Relaxed structures from a DFT study of Ta on C's site in SiC (P63mc)

They can include metastable forms and reference structures, such as a clean host or a free molecule. Learned potentials proposed many of the starting structures, and made any amorphous part.

A periodic cell (C47Si48Ta, charge -1), relaxed in HSE06:
96
Lattice="0 0 10.0772 9.2335 5.3309 0 0 10.6619 0" pbc="T T T"
Si 4.609 2.678 0.006
Si 3.072 5.347 0.008
Si 6.144 5.359 0.004
Si 6.145 10.691 0.004
Si 9.221 10.681 0.006
Si 7.69 13.371 0.015
C 4.681 7.984 1.842
Ta 0.398 9.788 1.82
C 3.064 10.716 1.81
C 1.537 2.685 1.871
C 3.051 5.32 1.889
C 6.032 5.353 1.89
C 1.559 7.855 1.851
C 7.713 7.96 1.875
C 9.211 10.647 1.89
C 6.171 10.671 1.887
C 4.624 13.321 1.895
C 7.726 13.363 1.902
Si 0.026 1.632 2.462
Si 3.052 1.781 2.494
Si 1.516 4.44 2.506
Si 4.553 4.434 2.519
Si -0.001 7.074 2.548
Si 3.144 7.098 2.539
Si 6.165 7.108 2.5
Si 4.62 9.749 2.517
Si 7.693 9.741 2.506
Si 6.171 12.45 2.53
Si 7.474 4.494 2.645
Si 2.394 9.3 2.896
C 3.054 1.784 4.398
C 4.574 4.443 4.415
C 1.51 4.455 4.4
C 3.066 7.09 4.444
C 6.138 7.113 4.405
C 9.211 7.116 4.402
C 4.63 9.802 4.427
C 7.68 9.778 4.402
C 6.141 12.447 4.425
C 9.202 12.442 4.439
C 7.583 4.441 4.513
C 1.493 9.755 4.454
Si 1.506 2.679 5.003
Si 4.596 2.671 5.033
Si 9.171 5.342 4.999
Si 4.607 8.011 5.034
Si 7.686 8.004 5.012
Si 6.161 10.678 5.048
Si 9.21 10.661 5.039
Si 3.047 5.321 5.051
Si 6.083 5.348 5.073
Si 1.508 7.969 5.092
Si 3.081 10.69 5.058
Si 7.662 13.337 5.076
C 1.529 2.708 6.882
C 4.607 2.683 6.924
C 3.059 5.341 6.933
C 6.109 5.356 6.94
C 9.213 5.356 6.905
C 4.61 8.018 6.922
C 7.679 8.03 6.896
C 3.077 10.681 6.918
C 6.157 10.691 6.933
C 9.216 10.679 6.928
C 1.524 8.005 6.963
C 7.693 13.351 6.965
Si 1.536 0.939 7.484
Si 7.655 6.261 7.507
Si 9.222 8.902 7.545
Si 3.067 3.571 7.556
Si 6.142 3.579 7.57
Si 1.525 6.219 7.569
Si 4.588 6.244 7.569
Si 3.076 8.903 7.553
Si 6.151 8.914 7.551
Si 4.617 11.573 7.561
Si 7.69 11.574 7.581
Si 9.232 14.258 7.59
C 1.569 0.985 9.322
C 3.085 3.583 9.448
C 1.532 6.217 9.444
C 7.622 6.296 9.368
C 3.086 8.903 9.435
C 6.154 8.927 9.439
C 9.226 8.91 9.442
C 4.61 11.572 9.444
C 6.15 3.583 9.464
C 4.598 6.242 9.451
C 0.01 8.926 9.5
C 7.693 11.585 9.468
Si 9.215 5.528 9.897
Si 3.028 10.692 10.04
Si 1.545 2.701 10.063
Si 1.568 7.991 10.057
Si 4.632 8.017 10.062
Si 7.678 8.029 10.069

A periodic cell (C47Si48Ta, net moment 1 μB), relaxed in HSE06:
96
Lattice="0 0 10.0772 9.2335 5.3309 0 0 10.6619 0" pbc="T T T"
Si 4.613 2.669 0.007
Si 3.068 5.321 0.009
Si 4.613 7.984 0.008
Si 7.681 7.997 0.001
Si 6.148 10.665 0.012
Si 9.217 10.663 0.01
Ta 0.846 11.08 1.5
C 1.542 2.668 1.898
C 3.099 5.289 1.889
C 6.189 5.348 1.87
C 1.587 7.885 1.889
C 4.611 7.99 1.893
C 7.608 8.101 1.89
C 3.106 10.647 1.909
C 6.138 10.704 1.892
C 9.231 10.659 1.895
C 4.621 13.328 1.887
C 7.729 13.349 1.875
Si 7.887 4.554 2.415
Si 1.543 4.434 2.523
Si 4.655 4.436 2.507
Si 3.115 7.038 2.518
Si 0.002 7.1 2.519
Si 6.145 7.112 2.514
Si 4.63 9.776 2.528
Si 7.657 9.84 2.521
Si 6.172 12.478 2.51
Si 3.094 12.443 2.568
Si 9.094 7.398 2.73
Si 1.782 9.481 2.808
C 4.626 4.435 4.397
C 1.549 4.452 4.418
C 7.726 4.461 4.37
C 0.015 7.113 4.417
C 3.099 7.09 4.415
C 6.163 7.115 4.41
C 4.638 9.777 4.424
C 7.693 9.802 4.413
C 3.072 12.432 4.447
C 6.159 12.453 4.402
C 9.216 7.183 4.549
C 1.61 9.713 4.603
Si 4.626 2.671 5.04
Si 0.005 5.338 5.04
Si 3.096 5.319 5.038
Si 6.174 5.321 4.99
Si 4.628 7.995 5.04
Si 0.013 10.668 5.009
Si 6.162 10.684 5.042
Si 7.7 13.352 4.998
Si 1.549 2.694 5.083
Si 1.569 7.932 5.105
Si 7.661 8.048 5.079
Si 3.123 10.657 5.101
C 4.614 2.665 6.928
C 3.074 5.317 6.929
C 6.126 5.318 6.872
C 9.213 5.326 6.918
C 4.611 7.995 6.93
C 7.662 8.038 6.931
C 6.146 10.671 6.931
C 9.229 10.658 6.93
C 7.677 13.317 6.886
C 1.539 2.671 6.956
C 1.553 7.949 6.955
C 3.088 10.663 6.969
Si 1.533 0.887 7.546
Si 6.155 3.556 7.541
Si 4.607 6.213 7.549
Si 7.625 6.249 7.456
Si 9.227 14.163 7.481
Si 3.083 3.55 7.572
Si 1.538 6.189 7.583
Si 3.077 8.873 7.567
Si 6.132 8.901 7.578
Si 9.22 8.888 7.563
Si 4.621 11.562 7.575
Si 7.688 11.55 7.553
C 7.548 6.278 9.304
C 9.216 14.123 9.348
C 1.533 0.885 9.415
C 6.152 3.556 9.443
C 4.587 6.214 9.445
C 7.68 11.542 9.449
C 3.075 3.549 9.46
C 1.53 6.203 9.47
C 3.075 8.869 9.458
C 6.137 8.896 9.467
C 9.214 8.889 9.455
C 4.618 11.56 9.463
Si 9.021 5.269 9.622
Si 1.517 2.687 10.058
Si 6.12 5.336 10.068
Si 1.536 7.988 10.075
Si 3.104 10.637 10.052
Si 7.683 13.312 10.074

A periodic cell (C47Si48Ta, charge -1, net moment 2 μB), relaxed in HSE06:
96
Lattice="0 0 10.0772 9.2335 5.3309 0 0 10.6619 0" pbc="T T T"
Si 4.605 2.659 0.006
Si 3.066 5.319 0.014
Si 1.518 8.004 0.014
Si 4.607 7.98 0.011
Si 7.69 7.975 0.013
Si 6.139 10.657 0.014
Si 9.215 10.661 0.011
Ta 0.896 11.176 1.543
C 1.537 2.704 1.911
C 4.621 2.668 1.886
C 3.115 5.284 1.893
C 6.208 5.35 1.871
C 1.595 7.831 1.899
C 4.607 7.989 1.896
C 7.58 8.126 1.898
C 3.113 10.642 1.911
C 6.134 10.716 1.893
C 9.224 10.658 1.896
C 7.737 13.363 1.871
Si 7.954 4.591 2.391
Si 1.546 4.443 2.526
Si 4.668 4.435 2.505
Si 3.121 7.028 2.524
Si 6.142 7.114 2.514
Si 4.621 9.78 2.526
Si 7.648 9.849 2.524
Si 9.232 12.424 2.515
Si 6.175 12.487 2.504
Si 3.092 1.786 2.578
Si 9.064 7.441 2.74
Si 1.743 9.459 2.741
C 4.63 4.435 4.399
C 1.552 4.462 4.423
C 7.734 4.464 4.359
C 0.011 7.111 4.415
C 3.103 7.088 4.419
C 6.164 7.115 4.414
C 4.641 9.775 4.423
C 7.691 9.804 4.419
C 6.156 12.454 4.398
C 3.071 1.773 4.453
C 9.212 7.197 4.56
C 1.607 9.71 4.561
Si 0.02 0.011 4.997
Si 4.625 2.67 5.04
Si 0.005 5.341 5.042
Si 3.1 5.322 5.043
Si 6.184 5.319 4.988
Si 4.628 7.995 5.042
Si 6.159 10.684 5.043
Si 7.699 13.356 4.989
Si 1.545 2.701 5.085
Si 1.568 7.94 5.092
Si 7.661 8.049 5.091
Si 3.113 10.649 5.085
C 4.61 2.661 6.93
C 3.074 5.314 6.933
C 6.131 5.315 6.874
C 9.217 5.321 6.902
C 1.548 7.947 6.945
C 4.609 7.991 6.931
C 7.657 8.028 6.944
C 6.14 10.666 6.933
C 9.226 10.657 6.931
C 7.67 13.313 6.874
C 1.536 2.669 6.957
C 3.08 10.657 6.957
Si 6.153 3.552 7.541
Si 7.642 6.232 7.475
Si 9.219 14.163 7.475
Si 1.525 0.879 7.556
Si 3.078 3.544 7.577
Si 1.535 6.191 7.586
Si 4.611 6.209 7.552
Si 3.069 8.869 7.566
Si 6.129 8.895 7.586
Si 9.216 8.884 7.566
Si 7.683 11.549 7.552
Si 4.61 11.554 7.577
C 7.576 6.245 9.321
C 9.196 14.099 9.322
C 1.53 0.883 9.41
C 6.144 3.547 9.443
C 4.59 6.208 9.446
C 7.672 11.532 9.447
C 3.07 3.544 9.464
C 1.529 6.203 9.472
C 3.069 8.859 9.455
C 6.136 8.884 9.472
C 9.206 8.889 9.454
C 4.605 11.548 9.464
Si 9.05 5.225 9.727
Si 1.502 2.684 10.062
Si 6.127 5.33 10.069
Si 3.077 10.621 10.062
Si 7.679 13.302 10.069

A periodic cell (C47Si48Ta, charge +3, net moment 2 μB), relaxed in HSE06:
96
Lattice="0 0 10.0772 9.2335 5.3309 0 0 10.6619 0" pbc="T T T"
Si 1.52 2.701 0.032
Si 3.057 5.34 0.021
Si 1.53 8.004 0.036
Si 4.598 7.993 0.021
Si 3.058 10.646 0.037
Si 6.128 10.654 0.022
Si 9.224 10.675 0.021
Si 4.589 13.309 0.021
Si 7.641 13.307 0.033
Ta 8.573 5.703 1.205
C 1.613 2.736 1.922
C 0.017 5.306 1.903
C 6.252 5.316 1.869
C 3.118 5.359 1.901
C 7.746 7.895 1.872
C 1.505 8.008 1.916
C 4.62 7.98 1.903
C 6.14 10.587 1.901
C 3.045 10.663 1.917
C 7.654 13.205 1.923
C 4.634 13.306 1.904
Si 4.64 4.42 2.52
Si 1.585 4.489 2.544
Si 3.075 7.122 2.539
Si 4.594 9.746 2.538
Si 7.714 9.744 2.521
Si 1.456 9.811 2.546
Si 3.1 12.441 2.547
Si 6.125 12.351 2.545
Si 9.228 12.398 2.546
Si 6.152 7.094 2.554
Si 0.165 1.962 2.743
Si 7.604 14.852 2.738
C 3.068 1.774 4.438
C 4.606 4.434 4.407
C 1.537 4.45 4.431
C 3.067 7.109 4.427
C 6.154 7.094 4.434
C 4.599 9.76 4.426
C 7.685 9.765 4.408
C 6.135 12.414 4.433
C 9.218 12.427 4.437
C 1.51 9.777 4.453
C 0.011 1.803 4.561
C 7.663 15.061 4.559
Si 3.072 5.336 5.048
Si 1.528 7.982 5.04
Si 6.137 10.643 5.048
Si 3.074 10.658 5.04
Si 1.575 2.701 5.091
Si 6.107 5.32 5.06
Si 4.6 7.992 5.052
Si 7.667 8.022 5.06
Si 9.225 10.652 5.052
Si 4.609 13.319 5.053
Si 7.669 13.259 5.09
Si 9.226 15.983 5.069
C 4.601 2.661 6.941
C 3.065 5.331 6.938
C 6.098 5.316 6.928
C 1.538 7.974 6.933
C 4.595 7.996 6.94
C 7.667 8.032 6.929
C 3.087 10.653 6.932
C 6.138 10.652 6.938
C 9.217 10.656 6.941
C 1.549 2.707 6.956
C 7.652 13.278 6.956
C 9.22 5.325 7.064
Si 1.657 0.973 7.515
Si 7.55 6.289 7.47
Si 9.207 14.054 7.515
Si 3.092 3.577 7.593
Si 1.529 6.198 7.577
Si 4.575 6.229 7.572
Si 3.065 8.88 7.581
Si 6.116 8.896 7.573
Si 9.224 8.899 7.571
Si 4.621 11.55 7.578
Si 7.671 11.507 7.593
Si 6.127 14.197 7.57
Si 0.013 10.644 8.991
C 7.617 6.249 9.343
C 1.519 0.914 9.469
C 3.065 3.56 9.483
C 1.521 6.234 9.472
C 4.59 6.224 9.463
C 3.055 8.886 9.475
C 6.129 8.886 9.464
C 9.227 8.9 9.46
C 4.587 11.54 9.473
C 7.673 11.541 9.483
C 6.128 14.195 9.459
C 9.189 14.207 9.472
Si 6.088 5.292 10.031
Si 7.684 8.053 10.031

A periodic cell (C47Si48Ta, charge +3), relaxed in DD-RSH-CAM:
96
Lattice="0 0 10.0772 9.2335 5.3309 0 0 10.6619 0" pbc="T T T"
Si 0.007 5.335 0.007
Si 3.064 5.319 0.008
Si 6.146 10.659 0.01
Si 4.605 13.3 0.006
Ta 8.101 5.983 1.419
C 1.624 2.749 1.887
C 0.006 5.309 1.894
C 6.154 5.323 1.902
C 3.1 5.367 1.891
C 1.479 8.016 1.874
C 4.569 8.01 1.884
C 7.684 7.987 1.901
C 6.119 10.602 1.894
C 3.021 10.679 1.877
C 7.65 13.191 1.89
C 4.627 13.317 1.894
Si 1.574 4.496 2.537
Si 3.038 7.135 2.528
Si 1.419 9.828 2.467
Si 4.561 9.771 2.528
Si 3.097 12.445 2.534
Si 6.112 12.358 2.537
Si 9.224 12.397 2.533
Si 4.591 4.415 2.552
Si 6.035 7.162 2.613
Si 7.692 9.793 2.553
Si 0.232 2.002 2.771
Si 7.597 14.774 2.766
C 3.066 1.779 4.421
C 1.534 4.449 4.422
C 4.602 4.439 4.431
C 3.062 7.113 4.409
C 1.49 9.787 4.378
C 4.591 9.763 4.41
C 7.678 9.767 4.432
C 6.134 12.417 4.423
C 9.214 12.427 4.42
C 6.14 7.103 4.46
C 0.013 1.821 4.559
C 7.649 15.052 4.555
Si 3.065 5.341 5.048
Si 1.521 7.996 5.014
Si 6.128 10.647 5.049
Si 3.057 10.656 5.015
Si 1.579 2.704 5.105
Si 6.115 5.32 5.092
Si 4.582 8.003 5.059
Si 7.673 8.017 5.092
Si 9.227 10.656 5.052
Si 4.607 13.315 5.052
Si 7.669 13.254 5.102
Si 9.224 15.984 5.062
C 3.077 5.325 6.93
C 1.544 7.98 6.896
C 4.603 7.991 6.936
C 3.082 10.646 6.897
C 6.148 10.645 6.931
C 9.229 10.651 6.934
C 4.612 13.316 6.934
C 1.558 2.683 6.957
C 6.145 5.322 6.971
C 7.685 7.99 6.971
C 0.01 10.642 6.95
C 7.677 13.282 6.954
Si 1.539 6.208 7.55
Si 7.699 6.204 7.531
Si 0.002 8.821 7.498
Si 3.064 8.88 7.547
Si 1.584 11.561 7.499
Si 0.01 3.557 7.556
Si 3.095 3.559 7.576
Si 4.596 6.223 7.554
Si 6.131 8.883 7.555
Si 4.615 11.537 7.551
Si 7.687 11.514 7.576
Si 6.147 14.186 7.556
C 1.545 6.195 9.449
C 4.585 6.227 9.45
C 0.014 8.768 9.373
C 3.067 8.879 9.45
C 6.122 8.891 9.449
C 1.636 11.577 9.375
C 0.015 3.558 9.454
C 3.09 3.552 9.468
C 7.689 6.21 9.456
C 4.63 11.539 9.45
C 7.691 11.522 9.469
C 6.148 14.182 9.453
Si 0.247 10.504 9.779
Si 6.045 5.271 9.993
Si 7.678 8.104 9.992
Si 1.554 2.671 10.07
Si 1.552 7.949 10.068
Si 4.594 7.996 10.075
Si 3.114 10.653 10.07
Si 7.684 13.292 10.072

A periodic cell (C47Si48Ta, charge +2, net moment 1 μB), relaxed in DD-RSH-CAM:
96
Lattice="0 0 10.0772 9.2335 5.3309 0 0 10.6619 0" pbc="T T T"
Si 1.518 2.717 0.042
Si 4.596 2.673 0.025
Si 3.063 5.362 0.028
Si 1.537 8.024 0.041
Si 4.604 8.018 0.025
Si 3.067 10.671 0.042
Si 6.136 10.68 0.027
Si 9.229 10.698 0.025
Si 7.651 13.342 0.042
Ta 8.665 5.679 1.214
C 1.605 2.752 1.932
C 0.02 5.332 1.907
C 6.234 5.343 1.878
C 3.12 5.374 1.907
C 7.736 7.937 1.876
C 1.529 8.008 1.916
C 4.625 8.005 1.907
C 6.153 10.619 1.905
C 3.078 10.685 1.917
C 7.662 13.246 1.931
C 4.636 13.33 1.908
Si 3.099 1.797 2.544
Si 4.644 4.445 2.519
Si 1.585 4.506 2.543
Si 0.003 7.099 2.543
Si 3.079 7.139 2.535
Si 6.159 7.117 2.547
Si 1.438 9.846 2.478
Si 4.604 9.774 2.535
Si 7.717 9.763 2.518
Si 6.135 12.384 2.543
Si 0.132 1.959 2.747
Si 7.615 14.921 2.738
C 3.071 1.798 4.439
C 1.54 4.475 4.434
C 4.607 4.457 4.411
C 3.074 7.131 4.427
C 6.159 7.119 4.435
C 1.513 9.802 4.428
C 4.606 9.785 4.427
C 7.689 9.793 4.41
C 6.139 12.441 4.434
C 9.223 12.454 4.438
C 0.009 1.836 4.576
C 7.66 4.426 4.57
Si 3.076 5.359 5.049
Si 1.534 8.016 5.029
Si 3.071 10.676 5.029
Si 6.142 10.669 5.048
Si 1.573 2.724 5.091
Si 4.611 2.682 5.053
Si 6.111 5.345 5.064
Si 9.232 5.345 5.054
Si 4.606 8.016 5.05
Si 7.671 8.049 5.065
Si 9.228 10.679 5.052
Si 7.673 13.29 5.089
C 4.607 2.687 6.944
C 6.102 5.344 6.933
C 3.071 5.353 6.941
C 1.545 7.997 6.926
C 4.6 8.02 6.942
C 7.668 8.056 6.933
C 3.093 10.677 6.927
C 6.144 10.677 6.94
C 9.222 10.68 6.943
C 1.555 2.729 6.96
C 7.66 13.303 6.958
C 9.228 5.348 7.062
Si 1.661 0.991 7.522
Si 7.558 6.312 7.481
Si 9.218 14.082 7.521
Si 3.096 3.598 7.599
Si 6.135 3.563 7.577
Si 1.535 6.222 7.579
Si 4.581 6.253 7.58
Si 3.069 8.904 7.581
Si 6.121 8.921 7.58
Si 9.227 8.92 7.578
Si 7.678 11.534 7.598
Si 4.626 11.574 7.579
Si 0.001 0.015 8.996
C 7.619 6.279 9.348
C 1.531 0.933 9.469
C 3.067 3.581 9.489
C 6.133 3.564 9.464
C 4.595 6.247 9.47
C 1.528 6.254 9.471
C 3.062 8.91 9.475
C 6.134 8.914 9.469
C 9.227 8.922 9.466
C 4.596 11.566 9.472
C 7.68 11.57 9.488
C 9.203 14.225 9.469
Si 6.106 5.328 10.049
Si 7.683 8.062 10.049

A periodic cell (C47Si48Ta, charge +1), relaxed in DD-RSH-CAM:
96
Lattice="0 0 10.0772 9.2335 5.3309 0 0 10.6619 0" pbc="T T T"
Si 4.617 2.666 0.004
Si 3.075 5.321 0.006
Si 4.612 7.983 0.005
Si 6.146 10.664 0.006
Si 9.221 10.664 0.004
Ta 0.788 0.456 1.57
C 1.538 2.672 1.895
C 4.62 2.668 1.886
C 3.099 5.286 1.888
C 6.182 5.345 1.877
C 1.581 7.864 1.874
C 4.606 7.992 1.892
C 7.601 8.099 1.874
C 3.083 10.658 1.895
C 6.126 10.703 1.888
C 9.226 10.654 1.892
C 7.719 13.34 1.878
Si 1.544 4.448 2.526
Si 4.649 4.434 2.514
Si 3.117 7.029 2.515
Si 6.138 7.11 2.519
Si 4.623 9.775 2.526
Si 7.646 9.846 2.515
Si 9.227 12.422 2.52
Si 6.163 12.47 2.515
Si 7.828 15.18 2.455
Si 3.103 1.792 2.567
Si 9.091 7.506 2.757
Si 1.813 9.45 2.76
C 3.072 1.773 4.445
C 1.547 4.448 4.419
C 4.623 4.438 4.404
C 7.712 4.452 4.391
C 0.008 7.109 4.414
C 3.091 7.095 4.409
C 6.161 7.114 4.414
C 4.626 9.777 4.419
C 7.69 9.79 4.409
C 6.155 12.446 4.404
C 9.226 7.166 4.551
C 1.586 9.737 4.553
Si 4.628 2.671 5.042
Si 0.001 5.335 5.039
Si 3.093 5.324 5.04
Si 6.165 5.324 5.008
Si 9.228 5.327 5.035
Si 4.621 7.995 5.039
Si 6.157 10.677 5.04
Si 7.693 13.338 5.008
Si 1.557 2.695 5.091
Si 1.557 7.941 5.087
Si 7.656 8.039 5.086
Si 3.113 10.662 5.092
C 4.616 2.664 6.928
C 3.076 5.319 6.928
C 6.134 5.321 6.891
C 9.22 5.322 6.939
C 1.554 7.957 6.94
C 4.611 7.993 6.926
C 7.668 8.028 6.939
C 6.145 10.665 6.928
C 9.228 10.657 6.927
C 7.676 13.312 6.891
C 1.543 2.669 6.962
C 3.084 10.662 6.963
Si 6.156 3.553 7.547
Si 7.636 6.245 7.484
Si 9.227 14.151 7.484
Si 1.541 0.889 7.553
Si 3.089 3.552 7.57
Si 1.539 6.19 7.572
Si 4.609 6.214 7.553
Si 3.078 8.873 7.562
Si 6.131 8.898 7.572
Si 9.224 8.89 7.561
Si 7.687 11.545 7.553
Si 4.622 11.559 7.57
C 1.538 0.888 9.444
C 6.156 3.554 9.447
C 4.599 6.213 9.448
C 7.595 6.263 9.356
C 7.681 11.537 9.449
C 9.222 14.107 9.356
C 3.083 3.55 9.46
C 1.536 6.197 9.46
C 3.075 8.871 9.453
C 6.135 8.893 9.46
C 9.22 8.889 9.453
C 4.617 11.557 9.459
Si 9.084 5.245 9.621
Si 1.529 2.699 10.05
Si 3.102 10.637 10.05
Si 6.129 5.329 10.074
Si 1.545 7.974 10.063
Si 7.678 8.013 10.063
Si 7.68 13.304 10.074

A periodic cell (C47Si48Ta, charge -1), relaxed in DD-RSH-CAM:
96
Lattice="0 0 10.0772 9.2335 5.3309 0 0 10.6619 0" pbc="T T T"
Si 4.609 2.677 0.006
Si 3.072 5.347 0.007
Si 6.143 5.359 0.003
Si 6.146 10.692 0.003
Si 9.221 10.682 0.006
Si 7.69 13.371 0.014
C 4.679 7.985 1.843
Ta 0.397 9.786 1.819
C 3.064 10.715 1.812
C 1.536 2.684 1.871
C 3.051 5.318 1.889
C 6.03 5.354 1.89
C 1.562 7.853 1.852
C 7.711 7.962 1.875
C 9.212 10.647 1.89
C 6.172 10.672 1.887
C 4.624 13.32 1.895
C 7.727 13.363 1.901
Si 0.023 1.634 2.462
Si 3.052 1.78 2.494
Si 1.515 4.439 2.506
Si 4.553 4.434 2.519
Si 0 7.074 2.548
Si 3.144 7.095 2.538
Si 6.164 7.109 2.499
Si 7.693 9.742 2.506
Si 4.622 9.75 2.517
Si 6.171 12.451 2.53
Si 7.471 4.494 2.645
Si 2.396 9.298 2.897
C 3.054 1.785 4.399
C 4.574 4.443 4.415
C 1.51 4.455 4.4
C 3.066 7.089 4.443
C 6.138 7.113 4.404
C 9.211 7.117 4.402
C 4.629 9.802 4.426
C 7.679 9.778 4.402
C 6.141 12.447 4.425
C 9.202 12.442 4.439
C 7.583 4.441 4.514
C 1.492 9.755 4.455
Si 1.506 2.68 5.003
Si 4.596 2.671 5.033
Si 9.171 5.342 4.999
Si 4.607 8.011 5.033
Si 7.686 8.005 5.012
Si 6.161 10.678 5.048
Si 9.21 10.661 5.039
Si 3.047 5.321 5.051
Si 6.083 5.348 5.074
Si 1.508 7.969 5.091
Si 3.081 10.69 5.057
Si 7.662 13.337 5.076
C 1.529 2.708 6.882
C 4.607 2.683 6.924
C 3.059 5.341 6.933
C 6.108 5.356 6.94
C 9.213 5.357 6.905
C 4.611 8.018 6.922
C 7.679 8.03 6.896
C 3.077 10.681 6.918
C 6.157 10.691 6.933
C 9.216 10.679 6.928
C 1.525 8.005 6.962
C 7.693 13.351 6.966
Si 1.536 0.94 7.484
Si 7.654 6.261 7.507
Si 9.222 8.902 7.545
Si 3.067 3.571 7.557
Si 6.142 3.579 7.57
Si 1.525 6.218 7.569
Si 4.588 6.244 7.569
Si 0 8.927 7.589
Si 3.076 8.903 7.553
Si 6.151 8.914 7.551
Si 4.617 11.573 7.562
Si 7.691 11.574 7.581
C 1.57 0.985 9.323
C 3.085 3.582 9.449
C 1.533 6.217 9.444
C 7.622 6.297 9.368
C 3.087 8.903 9.436
C 6.154 8.928 9.439
C 9.226 8.91 9.442
C 4.609 11.571 9.444
C 6.15 3.583 9.464
C 4.598 6.242 9.451
C 0.01 8.925 9.501
C 7.694 11.585 9.468
Si 9.214 5.529 9.894
Si 3.029 10.691 10.041
Si 1.545 2.701 10.064
Si 1.569 7.99 10.057
Si 4.632 8.016 10.062
Si 7.678 8.03 10.069

A periodic cell (C47Si48Ta, net moment 1 μB), relaxed in DD-RSH-CAM:
96
Lattice="0 0 10.0772 9.2335 5.3309 0 0 10.6619 0" pbc="T T T"
Si 4.613 2.669 0.007
Si 3.067 5.322 0.01
Si 4.613 7.984 0.008
Si 7.682 7.997 0
Si 6.148 10.665 0.012
Si 9.217 10.663 0.01
Ta 0.847 11.081 1.498
C 1.544 2.668 1.897
C 3.098 5.29 1.89
C 6.187 5.348 1.871
C 1.585 7.884 1.888
C 4.611 7.99 1.893
C 7.608 8.1 1.89
C 3.108 10.648 1.908
C 6.138 10.703 1.893
C 9.23 10.659 1.895
C 4.621 13.329 1.887
C 7.728 13.348 1.875
Si 7.882 4.552 2.417
Si 1.542 4.434 2.523
Si 4.653 4.436 2.507
Si 3.115 7.039 2.518
Si 0.001 7.099 2.519
Si 6.144 7.112 2.514
Si 4.63 9.775 2.528
Si 7.657 9.839 2.521
Si 6.17 12.476 2.51
Si 3.095 12.443 2.569
Si 9.094 7.404 2.733
Si 1.787 9.479 2.809
C 4.625 4.435 4.397
C 1.549 4.452 4.418
C 7.724 4.459 4.371
C 0.014 7.113 4.418
C 3.099 7.09 4.415
C 6.163 7.115 4.411
C 4.639 9.776 4.423
C 7.693 9.802 4.413
C 3.072 12.432 4.448
C 6.158 12.453 4.402
C 9.216 7.184 4.551
C 1.61 9.713 4.604
Si 4.626 2.671 5.039
Si 0.005 5.339 5.04
Si 3.096 5.32 5.038
Si 6.173 5.321 4.991
Si 4.628 7.995 5.04
Si 0.012 10.667 5.008
Si 6.162 10.684 5.042
Si 7.699 13.351 4.999
Si 1.549 2.695 5.083
Si 1.569 7.932 5.105
Si 7.661 8.048 5.08
Si 3.124 10.657 5.101
C 4.614 2.665 6.928
C 3.074 5.317 6.929
C 6.126 5.318 6.872
C 9.214 5.326 6.917
C 4.612 7.995 6.93
C 7.662 8.038 6.931
C 6.146 10.671 6.931
C 9.229 10.658 6.93
C 7.677 13.317 6.887
C 1.54 2.671 6.955
C 1.553 7.949 6.955
C 3.088 10.663 6.968
Si 1.534 0.887 7.545
Si 6.155 3.556 7.541
Si 4.607 6.213 7.55
Si 7.625 6.249 7.456
Si 9.227 14.163 7.481
Si 3.083 3.55 7.572
Si 1.537 6.19 7.583
Si 3.077 8.873 7.566
Si 6.133 8.901 7.578
Si 9.221 8.888 7.562
Si 7.688 11.55 7.554
Si 4.621 11.562 7.575
C 7.548 6.278 9.305
C 9.216 14.122 9.348
C 1.534 0.887 9.412
C 6.152 3.556 9.443
C 4.587 6.214 9.446
C 7.68 11.541 9.449
C 3.076 3.55 9.46
C 1.53 6.204 9.471
C 3.076 8.869 9.457
C 6.138 8.895 9.467
C 9.214 8.89 9.455
C 4.618 11.56 9.463
Si 9.023 5.269 9.614
Si 1.518 2.688 10.057
Si 6.12 5.335 10.068
Si 1.537 7.989 10.074
Si 3.103 10.637 10.051
Si 7.683 13.311 10.074

A periodic cell (C47Si48Ta, charge -1, net moment 2 μB), relaxed in DD-RSH-CAM:
96
Lattice="0 0 10.0772 9.2335 5.3309 0 0 10.6619 0" pbc="T T T"
Si 4.605 2.659 0.006
Si 3.066 5.319 0.014
Si 1.518 8.004 0.013
Si 4.607 7.98 0.011
Si 7.69 7.975 0.012
Si 6.139 10.657 0.014
Si 9.215 10.661 0.011
Ta 0.899 11.176 1.543
C 1.538 2.706 1.911
C 4.621 2.668 1.886
C 3.114 5.285 1.893
C 6.207 5.35 1.871
C 1.593 7.83 1.899
C 4.607 7.989 1.896
C 7.579 8.126 1.898
C 3.115 10.642 1.91
C 6.134 10.715 1.894
C 9.224 10.657 1.896
C 7.736 13.362 1.871
Si 7.949 4.588 2.393
Si 1.546 4.444 2.526
Si 4.666 4.435 2.505
Si 3.12 7.028 2.524
Si 6.141 7.114 2.514
Si 4.621 9.78 2.526
Si 7.648 9.848 2.524
Si 9.232 12.423 2.515
Si 6.174 12.485 2.504
Si 3.093 1.786 2.578
Si 9.065 7.446 2.741
Si 1.747 9.457 2.742
C 4.629 4.435 4.399
C 1.552 4.462 4.423
C 7.732 4.464 4.359
C 0.01 7.112 4.415
C 3.103 7.088 4.419
C 6.164 7.114 4.414
C 4.641 9.774 4.423
C 7.691 9.803 4.419
C 6.156 12.453 4.398
C 3.071 1.772 4.453
C 9.213 7.196 4.561
C 1.606 9.71 4.561
Si 4.625 2.67 5.04
Si 0.005 5.341 5.042
Si 3.099 5.322 5.043
Si 6.182 5.319 4.989
Si 4.628 7.994 5.042
Si 0.019 10.672 4.996
Si 6.16 10.684 5.043
Si 7.698 13.356 4.989
Si 1.545 2.701 5.085
Si 1.568 7.94 5.092
Si 7.661 8.048 5.092
Si 3.113 10.648 5.085
C 4.61 2.661 6.929
C 3.074 5.314 6.933
C 6.131 5.316 6.874
C 9.217 5.321 6.902
C 1.548 7.947 6.945
C 4.609 7.991 6.931
C 7.656 8.028 6.944
C 6.14 10.666 6.933
C 9.226 10.657 6.931
C 7.67 13.313 6.875
C 1.536 2.669 6.957
C 3.08 10.657 6.957
Si 6.153 3.552 7.541
Si 7.641 6.232 7.476
Si 9.219 14.162 7.476
Si 1.526 0.88 7.555
Si 3.078 3.545 7.577
Si 1.535 6.191 7.586
Si 4.611 6.209 7.552
Si 3.069 8.869 7.566
Si 6.129 8.895 7.586
Si 9.216 8.884 7.565
Si 7.683 11.549 7.552
Si 4.61 11.554 7.577
C 7.576 6.246 9.322
C 9.197 14.1 9.322
C 1.532 0.884 9.409
C 6.145 3.548 9.443
C 4.59 6.209 9.447
C 7.672 11.532 9.447
C 3.07 3.544 9.464
C 1.529 6.204 9.472
C 3.069 8.859 9.454
C 6.137 8.884 9.472
C 9.206 8.89 9.454
C 4.606 11.549 9.464
Si 9.051 5.226 9.723
Si 1.503 2.685 10.06
Si 6.126 5.331 10.069
Si 3.078 10.621 10.061
Si 7.679 13.302 10.069
